Relaxed structures from a DFT study of Si on N's site at the coherent twin boundary on (111) in BN (F-43m)

They can include metastable forms and reference structures, such as a clean host or a free molecule. Learned potentials proposed many of the starting structures, and made any amorphous part.

A guest at one site (B192N191Si, charge -1), relaxed in r2SCAN:
384
Lattice="7.6573 -4.4209 0 0 8.8419 0 0 0 33.382" pbc="T T T"
N 3.828 -2.21 1.545
N 6.381 -2.21 1.545
N 0 0 1.545
N 2.552 0 1.545
N 5.105 0 1.545
N 1.276 2.211 1.545
N 3.828 2.211 1.545
N 6.381 2.211 1.545
N 0 4.421 1.545
N 2.552 4.421 1.545
N 5.105 4.421 1.545
N 1.276 6.632 1.545
B 5.105 -2.947 2.066
B 1.276 -0.737 2.066
B 3.828 -0.737 2.066
B 6.381 -0.737 2.066
B 0 1.474 2.066
B 2.552 1.474 2.066
B 5.105 1.474 2.066
B 1.276 3.684 2.066
B 3.828 3.684 2.066
B 6.381 3.684 2.066
B 0 5.895 2.066
B 2.552 5.895 2.066
N 5.105 -2.947 3.623
N 1.276 -0.737 3.623
N 3.828 -0.737 3.623
N 6.381 -0.737 3.623
N 0 1.474 3.623
N 2.552 1.474 3.623
N 5.105 1.474 3.623
N 1.276 3.684 3.623
N 3.828 3.684 3.623
N 6.381 3.684 3.623
N 0 5.895 3.623
N 2.552 5.895 3.623
B 6.381 -3.684 4.146
B 2.552 -1.474 4.146
B 5.105 -1.474 4.146
B 1.276 0.737 4.146
B 3.828 0.737 4.146
B 6.381 0.737 4.146
B 0 2.947 4.146
B 2.552 2.947 4.146
B 5.105 2.947 4.146
B 1.276 5.158 4.146
B 3.828 5.158 4.146
B 0 7.368 4.146
N 6.381 -3.684 5.7
N 2.552 -1.474 5.701
N 5.105 -1.474 5.7
N 1.276 0.737 5.701
N 3.828 0.737 5.701
N 6.381 0.737 5.7
N 0 2.947 5.701
N 2.552 2.947 5.701
N 5.105 2.947 5.701
N 1.276 5.158 5.7
N 3.828 5.158 5.7
N 0 7.368 5.7
B 3.829 -2.21 6.225
B 6.381 -2.211 6.225
B 0 0 6.225
B 2.552 0 6.226
B 5.105 0 6.225
B 1.276 2.211 6.226
B 3.828 2.211 6.226
B 6.381 2.21 6.225
B 0 4.421 6.225
B 2.552 4.421 6.225
B 5.104 4.421 6.225
B 1.276 6.632 6.225
N 3.829 -2.21 7.777
N 6.381 -2.211 7.777
N 2.552 0 7.778
N 5.106 0 7.777
N 1.276 2.211 7.778
N 3.829 2.211 7.778
N 6.381 2.21 7.777
N 0 4.421 7.777
N 2.552 4.422 7.777
N 5.104 4.421 7.777
N 7.656 4.421 7.777
N 1.275 6.632 7.777
B 5.105 -2.947 8.31
B 7.656 -2.948 8.308
B 3.829 -0.737 8.308
B 6.383 -0.738 8.308
B 2.552 1.474 8.31
B 5.105 1.473 8.308
B 1.276 3.685 8.308
B 3.828 3.685 8.308
B 6.379 3.683 8.308
B 0 5.895 8.31
B 2.552 5.897 8.308
B 1.275 8.105 8.308
N 5.105 -2.947 9.875
N 7.655 -2.949 9.87
N 3.831 -0.738 9.87
N 6.386 -0.74 9.869
N 2.552 1.474 9.872
N 5.107 1.472 9.87
N 1.276 3.687 9.87
N 3.828 3.687 9.87
N 6.376 3.681 9.869
N 0 5.895 9.875
N 2.552 5.9 9.869
N 1.274 8.104 9.87
B 3.829 -2.208 10.405
B 6.383 -2.212 10.405
B 2.552 -0.002 10.402
B 5.112 -0.004 10.397
B 1.274 2.212 10.402
B 3.83 2.212 10.402
B 6.379 2.209 10.405
B 0.002 4.42 10.405
B 2.552 4.43 10.397
B 5.102 4.42 10.405
B 7.649 4.417 10.397
B 1.275 6.634 10.405
N 2.552 -0.005 11.945
N 5.12 -0.009 11.937
N 1.271 2.213 11.945
N 3.833 2.213 11.945
N 2.552 4.439 11.937
N 7.642 4.412 11.937
N 3.83 -2.207 11.958
N 6.383 -2.213 11.958
N 6.379 2.208 11.958
N 0.003 4.421 11.958
N 5.101 4.421 11.958
N 1.274 6.634 11.958
B 2.552 -1.47 12.488
B 5.11 -1.475 12.485
B 1.253 0.724 12.461
B 3.851 0.724 12.461
B 6.385 0.733 12.485
B 0.003 2.946 12.488
B 5.102 2.946 12.488
B 7.652 2.946 12.485
B 2.552 2.974 12.461
B 1.277 5.163 12.485
B 3.827 5.163 12.485
B 6.377 5.154 12.485
N 2.552 -1.473 14.048
N 5.111 -1.478 14.043
N 1.239 0.715 13.978
N 3.866 0.715 13.978
N 6.388 0.734 14.043
N 0.001 2.947 14.048
N 5.104 2.947 14.048
N 7.651 2.943 14.043
N 2.552 2.991 13.978
N 1.275 5.165 14.043
N 3.829 5.165 14.043
N 6.374 5.155 14.043
B 2.552 1.474 14.354
B 5.105 -2.947 14.574
B 7.651 -2.949 14.573
B 3.833 -0.741 14.573
B 6.382 -0.737 14.577
B 5.111 1.472 14.573
B 1.275 3.69 14.573
B 3.83 3.69 14.573
B 6.38 3.684 14.577
B 0 5.895 14.574
B 2.552 5.896 14.577
B 1.271 8.101 14.573
N 5.105 -2.947 16.143
N 7.58 -2.942 16.147
N 3.862 -0.806 16.147
N 6.376 -0.734 16.143
Si 2.552 1.474 16.146
N 5.181 1.479 16.147
N 1.233 3.748 16.147
N 3.871 3.748 16.147
N 6.386 3.687 16.143
N 0 5.895 16.143
N 2.552 5.889 16.143
N 1.242 8.036 16.147
B 6.351 -2.21 16.661
B 2.552 -0.208 16.744
B 5.107 -0.001 16.665
B 7.642 0.025 16.661
B 6.41 2.211 16.661
B 1.096 2.314 16.744
B 4.008 2.314 16.744
B 2.552 4.424 16.665
B 5.12 4.446 16.661
B 7.654 4.419 16.665
B 1.262 6.606 16.661
B 3.843 6.606 16.661
N 6.37 -2.206 18.249
N 0.002 0.001 18.242
N 5.103 0.001 18.242
N 7.648 0.007 18.249
N 6.392 2.215 18.249
N 2.552 4.419 18.242
N 5.114 4.428 18.249
N 1.275 6.62 18.249
N 3.83 6.62 18.249
N 2.552 -0.052 18.307
N 1.231 2.236 18.307
N 3.873 2.236 18.307
B 6.382 -3.679 18.759
B 5.099 -1.475 18.759
B 7.64 -1.464 18.792
B 1.274 0.736 18.767
B 3.831 0.736 18.767
B 6.379 0.742 18.759
B 2.552 2.95 18.767
B 5.122 2.957 18.792
B 1.272 5.154 18.759
B 3.832 5.154 18.759
B 2.552 7.349 18.792
B 0.005 7.367 18.759
N 6.384 -3.681 20.339
N 5.101 -1.472 20.339
N 1.274 0.736 20.345
N 3.831 0.736 20.345
N 6.378 0.74 20.339
N 2.552 2.95 20.345
N 1.275 5.154 20.339
N 3.829 5.154 20.339
N 0.004 7.369 20.339
N 7.642 -1.465 20.359
N 5.12 2.956 20.359
N 2.552 7.351 20.359
B 5.105 -2.947 20.848
B 0 5.895 20.848
B 7.655 -2.945 20.855
B 3.827 -0.74 20.855
B 6.374 -0.733 20.858
B 2.552 1.474 20.851
B 5.107 1.476 20.855
B 1.273 3.685 20.855
B 3.832 3.685 20.855
B 6.388 3.688 20.858
B 2.552 5.887 20.858
B 1.277 8.102 20.855
N 5.105 -2.947 22.424
N 7.656 -2.947 22.428
N 1.276 -0.738 22.428
N 3.828 -0.738 22.428
N 6.376 -0.734 22.43
N 2.552 1.474 22.426
N 5.105 1.474 22.428
N 1.275 3.685 22.428
N 3.829 3.685 22.428
N 6.385 3.687 22.43
N 0 5.895 22.424
N 2.552 5.89 22.43
B 6.38 -2.209 22.938
B 0.001 0.001 22.941
B 2.552 0 22.938
B 5.103 0.001 22.941
B 7.656 0.001 22.938
B 1.276 2.211 22.938
B 3.829 2.211 22.938
B 6.382 2.211 22.938
B 2.552 4.419 22.941
B 5.106 4.422 22.938
B 1.276 6.63 22.938
B 3.828 6.63 22.938
N 3.829 -2.211 24.508
N 6.38 -2.21 24.508
N 0.001 0.001 24.51
N 2.552 0 24.508
N 5.104 0.001 24.51
N 1.276 2.211 24.508
N 3.828 2.211 24.508
N 6.381 2.211 24.508
N -0.001 4.422 24.508
N 2.552 4.42 24.51
N 5.105 4.422 24.508
N 1.276 6.631 24.508
B 6.381 -3.684 25.026
B 2.552 -1.474 25.025
B 5.104 -1.473 25.026
B 1.276 0.737 25.026
B 3.828 0.737 25.026
B 6.381 0.737 25.026
B 0 2.948 25.025
B 2.552 2.947 25.026
B 5.105 2.948 25.025
B 1.276 5.158 25.026
B 3.829 5.158 25.026
B 0 7.368 25.026
N 6.381 -3.684 26.607
N 2.552 -1.474 26.606
N 5.105 -1.474 26.607
N 1.276 0.737 26.607
N 3.828 0.737 26.607
N 6.381 0.737 26.607
N 0 2.948 26.606
N 2.552 2.947 26.607
N 5.105 2.948 26.606
N 1.276 5.158 26.607
N 3.829 5.158 26.607
N 0 7.368 26.607
B 3.828 -2.21 27.124
B 6.381 -2.21 27.124
B 0 0 27.124
B 2.552 0 27.124
B 5.105 0 27.124
B 1.276 2.211 27.124
B 3.828 2.211 27.124
B 6.381 2.211 27.124
B 0 4.421 27.124
B 2.552 4.421 27.124
B 5.105 4.421 27.124
B 1.276 6.632 27.124
N 3.828 -2.21 28.689
N 6.381 -2.21 28.689
N 0 0 28.689
N 2.552 0 28.689
N 5.105 0 28.689
N 1.276 2.211 28.689
N 3.828 2.211 28.689
N 6.381 2.211 28.689
N 0 4.421 28.689
N 2.552 4.421 28.689
N 5.105 4.421 28.689
N 1.276 6.632 28.689
B 5.105 -2.947 29.205
B 1.276 -0.737 29.205
B 3.828 -0.737 29.205
B 6.381 -0.737 29.205
B 0 1.474 29.205
B 2.552 1.474 29.205
B 5.105 1.474 29.205
B 1.276 3.684 29.205
B 3.828 3.684 29.205
B 6.381 3.684 29.205
B 0 5.895 29.205
B 2.552 5.895 29.205
N 5.105 -2.947 30.769
N 1.276 -0.737 30.769
N 3.828 -0.737 30.769
N 6.381 -0.737 30.769
N 0 1.474 30.769
N 2.552 1.474 30.769
N 5.105 1.474 30.769
N 1.276 3.684 30.769
N 3.828 3.684 30.769
N 6.381 3.684 30.769
N 0 5.895 30.769
N 2.552 5.895 30.769
B 6.381 -3.684 31.287
B 2.552 -1.473 31.287
B 5.105 -1.474 31.287
B 1.276 0.737 31.287
B 3.828 0.737 31.287
B 6.381 0.737 31.287
B 0 2.947 31.287
B 2.552 2.947 31.287
B 5.105 2.947 31.287
B 1.276 5.158 31.287
B 3.828 5.158 31.287
B 0 7.368 31.287
N 6.381 -3.684 32.848
N 2.552 -1.474 32.848
N 5.105 -1.474 32.848
N 1.276 0.737 32.848
N 3.828 0.737 32.848
N 6.381 0.737 32.848
N 0 2.947 32.848
N 2.552 2.947 32.848
N 5.105 2.947 32.848
N 1.276 5.158 32.848
N 3.828 5.158 32.848
N 0 7.368 32.848
B 3.828 -2.21 33.368
B 6.381 -2.21 33.368
B 0 0 33.368
B 2.552 0 33.368
B 5.105 0 33.368
B 1.276 2.211 33.368
B 3.828 2.211 33.368
B 6.381 2.211 33.368
B 0 4.421 33.368
B 2.552 4.421 33.368
B 5.105 4.421 33.368
B 1.276 6.632 33.368

A guest at one site (B192N191Si, charge -1), relaxed in r2SCAN:
384
Lattice="7.6573 -4.4209 0 0 8.8419 0 0 0 33.382" pbc="T T T"
N 3.834 -2.213 1.537
N 6.348 -2.141 1.541
Si 0 0 1.54
N 2.63 -0.005 1.541
N 5.105 0 1.537
N 6.338 2.147 1.541
N 3.824 2.208 1.537
N 1.31 2.28 1.541
N 0 4.427 1.537
N 2.553 4.421 1.537
N 5.028 4.416 1.541
N 1.319 6.568 1.541
B 5.102 -2.946 2.059
B 1.457 -0.841 2.138
B 3.858 -0.737 2.055
B 6.367 -0.711 2.055
B 5.09 1.449 2.055
B 2.555 1.475 2.059
B 0 1.682 2.138
B 6.201 3.58 2.138
B 1.291 3.71 2.055
B 3.799 3.684 2.055
B 0 5.892 2.059
B 2.568 5.87 2.055
N 5.107 -2.948 3.636
N 3.84 -0.741 3.643
N 6.38 -0.725 3.643
N 2.551 1.473 3.636
N 5.096 1.467 3.643
N 1.278 3.696 3.643
N 3.818 3.68 3.643
N 0 5.897 3.636
N 2.562 5.888 3.643
N 1.321 -0.763 3.701
N 0 1.526 3.701
N 6.337 3.658 3.701
B 6.379 -3.683 4.161
B 2.57 -1.483 4.186
B 5.11 -1.472 4.153
B 1.279 0.738 4.161
B 3.827 0.732 4.153
B 6.378 0.741 4.153
B 2.547 2.949 4.153
B 5.088 2.938 4.186
B 0 2.967 4.186
B 1.28 5.162 4.153
B 3.83 5.153 4.153
B 0 7.366 4.161
N 6.379 -3.683 5.74
N 5.109 -1.474 5.733
N 1.279 0.738 5.74
N 3.826 0.734 5.733
N 6.38 0.741 5.733
N 2.549 2.946 5.733
N 1.278 5.162 5.733
N 3.832 5.155 5.733
N 0 7.366 5.74
N 2.568 -1.482 5.753
N 5.09 2.939 5.753
N 0 2.965 5.753
B 6.383 -2.207 6.249
B 0 0 6.245
B 2.555 -0.002 6.249
B 5.105 0 6.242
B 1.275 2.214 6.249
B 6.378 2.21 6.249
B 2.553 4.421 6.242
B 5.103 4.419 6.249
B 1.28 6.631 6.249
B 3.836 -2.214 6.252
B 3.822 2.207 6.252
B 0 4.429 6.252
N 3.833 -2.213 7.823
N 6.381 -2.209 7.822
N 0 0 7.82
N 2.553 0 7.822
N 5.105 0 7.818
N 1.276 2.212 7.822
N 3.824 2.208 7.823
N 6.38 2.21 7.822
N 0 4.426 7.823
N 2.553 4.421 7.818
N 5.104 4.421 7.822
N 1.277 6.631 7.822
B 5.107 -2.948 8.339
B 1.277 -0.737 8.336
B 3.83 -0.737 8.336
B 6.382 -0.735 8.336
B 0 1.474 8.336
B 2.551 1.473 8.339
B 5.104 1.473 8.336
B 1.276 3.686 8.336
B 3.828 3.683 8.336
B 6.381 3.684 8.336
B 0 5.896 8.339
B 2.554 5.894 8.336
N 5.106 -2.948 9.921
N 1.277 -0.737 9.92
N 3.829 -0.737 9.919
N 6.381 -0.736 9.919
N 0 1.474 9.92
N 2.552 1.473 9.921
N 5.105 1.474 9.919
N 1.277 3.685 9.919
N 3.828 3.684 9.919
N 6.381 3.684 9.92
N 0 5.896 9.921
N 2.553 5.894 9.919
B 3.829 -2.21 10.435
B 6.382 -2.21 10.435
B 0 0 10.435
B 2.553 0 10.435
B 5.105 0 10.435
B 1.276 2.211 10.435
B 3.828 2.21 10.435
B 6.381 2.211 10.435
B 0 4.422 10.435
B 2.553 4.421 10.435
B 5.105 4.421 10.435
B 1.277 6.632 10.435
N 3.829 -2.21 12.002
N 6.382 -2.21 12.002
N 0 0 12.002
N 2.553 0 12.002
N 5.105 0 12.002
N 1.276 2.211 12.002
N 3.829 2.211 12.002
N 6.381 2.211 12.002
N 0 4.421 12.002
N 2.553 4.421 12.002
N 5.105 4.421 12.002
N 1.277 6.632 12.002
B 6.381 -3.684 12.517
B 2.553 -1.473 12.517
B 5.105 -1.473 12.517
B 1.276 0.737 12.517
B 3.829 0.737 12.517
B 6.381 0.737 12.517
B 0 2.948 12.517
B 2.553 2.948 12.517
B 5.105 2.947 12.517
B 1.277 5.158 12.517
B 3.829 5.158 12.517
B 0 7.368 12.517
N 6.381 -3.684 14.083
N 2.553 -1.473 14.083
N 5.105 -1.473 14.083
N 1.276 0.737 14.083
N 3.829 0.737 14.083
N 6.381 0.737 14.083
N 0 2.948 14.083
N 2.553 2.948 14.083
N 5.105 2.947 14.083
N 1.277 5.158 14.083
N 3.829 5.158 14.083
N 0 7.368 14.083
B 5.105 -2.947 14.599
B 1.276 -0.737 14.599
B 3.829 -0.737 14.599
B 6.381 -0.737 14.599
B 0 1.474 14.599
B 2.553 1.474 14.599
B 5.105 1.474 14.599
B 1.276 3.684 14.599
B 3.829 3.684 14.599
B 6.381 3.684 14.599
B 0 5.895 14.599
B 2.553 5.895 14.599
N 5.105 -2.947 16.162
N 1.276 -0.737 16.162
N 3.829 -0.737 16.162
N 6.381 -0.737 16.162
N 0 1.474 16.162
N 2.553 1.474 16.162
N 5.105 1.474 16.162
N 1.277 3.684 16.162
N 3.829 3.684 16.162
N 6.381 3.684 16.162
N 0 5.895 16.162
N 2.553 5.895 16.162
B 3.829 -2.21 16.68
B 6.381 -2.21 16.68
B 0 0 16.68
B 2.553 0 16.68
B 5.105 0 16.68
B 1.276 2.211 16.68
B 3.829 2.211 16.68
B 6.381 2.211 16.68
B 0 4.421 16.68
B 2.553 4.421 16.68
B 5.105 4.421 16.68
B 1.276 6.632 16.68
N 3.829 -2.21 18.242
N 6.381 -2.21 18.242
N 0 0 18.242
N 2.553 0 18.242
N 5.105 0 18.242
N 1.276 2.211 18.242
N 3.829 2.211 18.242
N 6.381 2.211 18.242
N 0 4.421 18.242
N 2.553 4.421 18.242
N 5.105 4.421 18.242
N 1.276 6.632 18.242
B 6.381 -3.684 18.761
B 2.553 -1.473 18.761
B 5.105 -1.473 18.761
B 1.276 0.737 18.761
B 3.829 0.737 18.761
B 6.381 0.737 18.761
B 0 2.947 18.761
B 2.553 2.948 18.761
B 5.105 2.948 18.761
B 1.276 5.158 18.761
B 3.829 5.158 18.761
B 0 7.368 18.761
N 6.381 -3.684 20.32
N 2.553 -1.473 20.32
N 5.105 -1.473 20.32
N 1.276 0.737 20.32
N 3.829 0.737 20.32
N 6.381 0.737 20.32
N 0 2.947 20.32
N 2.553 2.947 20.32
N 5.105 2.948 20.32
N 1.276 5.158 20.32
N 3.829 5.158 20.32
N 0 7.368 20.32
B 5.105 -2.947 20.842
B 1.276 -0.737 20.842
B 3.829 -0.737 20.842
B 6.381 -0.737 20.842
B 0 1.474 20.842
B 2.553 1.474 20.842
B 5.105 1.474 20.842
B 1.277 3.684 20.842
B 3.829 3.684 20.842
B 6.381 3.684 20.842
B 0 5.895 20.842
B 2.553 5.895 20.842
N 5.105 -2.947 22.398
N 1.276 -0.737 22.399
N 3.829 -0.737 22.398
N 6.381 -0.737 22.398
N 0 1.474 22.399
N 2.553 1.474 22.398
N 5.105 1.474 22.398
N 1.277 3.684 22.398
N 3.829 3.684 22.398
N 6.381 3.684 22.399
N 0 5.895 22.398
N 2.553 5.895 22.398
B 3.829 -2.21 22.922
B 6.381 -2.21 22.922
B 0 0 22.922
B 2.553 0 22.922
B 5.105 0 22.922
B 1.277 2.211 22.922
B 3.829 2.211 22.922
B 6.381 2.211 22.922
B 0 4.421 22.922
B 2.553 4.421 22.922
B 5.105 4.421 22.922
B 1.276 6.632 22.922
N 3.829 -2.21 24.476
N 6.381 -2.21 24.476
N 0 0 24.476
N 2.553 0 24.476
N 5.105 0 24.476
N 1.277 2.211 24.476
N 3.829 2.211 24.476
N 6.381 2.21 24.476
N 0 4.421 24.476
N 2.553 4.421 24.476
N 5.105 4.421 24.476
N 1.276 6.631 24.476
B 6.381 -3.684 25.005
B 2.552 -1.473 25.005
B 5.105 -1.473 25.005
B 1.277 0.737 25.005
B 3.829 0.737 25.005
B 6.381 0.737 25.005
B 0 2.947 25.005
B 2.553 2.948 25.005
B 5.106 2.948 25.005
B 1.277 5.158 25.005
B 3.829 5.158 25.005
B 0 7.368 25.005
N 6.381 -3.684 26.57
N 2.552 -1.473 26.569
N 5.104 -1.473 26.57
N 1.277 0.737 26.57
N 3.83 0.738 26.57
N 6.381 0.736 26.57
N 0 2.946 26.569
N 2.554 2.948 26.57
N 5.106 2.948 26.569
N 1.276 5.157 26.57
N 3.828 5.158 26.57
N 0 7.368 26.57
B 3.826 -2.209 27.099
B 6.381 -2.21 27.099
B 0 0 27.101
B 2.553 0.001 27.099
B 5.105 0 27.101
B 1.277 2.211 27.099
B 3.831 2.212 27.099
B 6.381 2.21 27.099
B 0 4.418 27.099
B 2.553 4.421 27.101
B 5.105 4.422 27.099
B 1.276 6.631 27.099
N 3.824 -2.208 28.647
N 6.379 -2.209 28.648
N 0 0 28.65
N 2.555 0.002 28.648
N 1.279 2.212 28.648
N 3.834 2.213 28.647
N 6.382 2.208 28.648
N 0 4.416 28.647
N 5.103 4.422 28.648
N 1.276 6.629 28.648
N 5.105 0 28.653
N 2.553 4.421 28.653
B 5.097 -2.943 29.172
B 1.278 -0.738 29.177
B 3.827 -0.735 29.18
B 6.381 -0.739 29.18
B 0 1.476 29.177
B 2.56 1.478 29.172
B 5.107 1.474 29.18
B 1.277 3.682 29.18
B 3.831 3.686 29.18
B 6.38 3.683 29.177
B 0 5.886 29.172
B 2.55 5.895 29.18
N 5.09 -2.938 30.713
N 1.281 -0.739 30.721
N 3.827 -0.734 30.734
N 6.38 -0.74 30.734
N 0 1.479 30.721
N 2.568 1.483 30.713
N 5.109 1.474 30.734
N 1.278 3.681 30.734
N 3.831 3.687 30.734
N 6.377 3.682 30.721
N 0 5.877 30.713
N 2.549 5.895 30.734
B 6.359 -3.671 31.236
B 1.299 0.75 31.237
B 0 7.342 31.236
B 2.55 -1.472 31.264
B 5.1 -1.472 31.261
B 3.833 0.741 31.261
B 6.382 0.731 31.261
B 0 2.944 31.264
B 2.558 2.949 31.261
B 5.108 2.949 31.264
B 1.275 5.152 31.261
B 3.825 5.162 31.261
N 6.344 -3.662 32.754
N 2.552 -1.473 32.824
N 5.099 -1.469 32.819
N 3.836 0.74 32.819
N 6.381 0.73 32.819
N 1.314 0.759 32.754
N 0 2.947 32.824
N 5.106 2.948 32.824
N 2.559 2.952 32.819
N 1.277 5.151 32.819
N 3.822 5.161 32.819
N 0 7.325 32.754
B 0 0 33.13
B 6.377 -2.206 33.349
B 2.559 0.002 33.349
B 5.105 0 33.35
B 1.281 2.215 33.349
B 6.38 2.205 33.349
B 2.553 4.421 33.35
B 5.099 4.423 33.349
B 1.278 6.625 33.349
B 3.828 -2.21 33.353
B 3.83 2.211 33.353
B 0 4.42 33.353
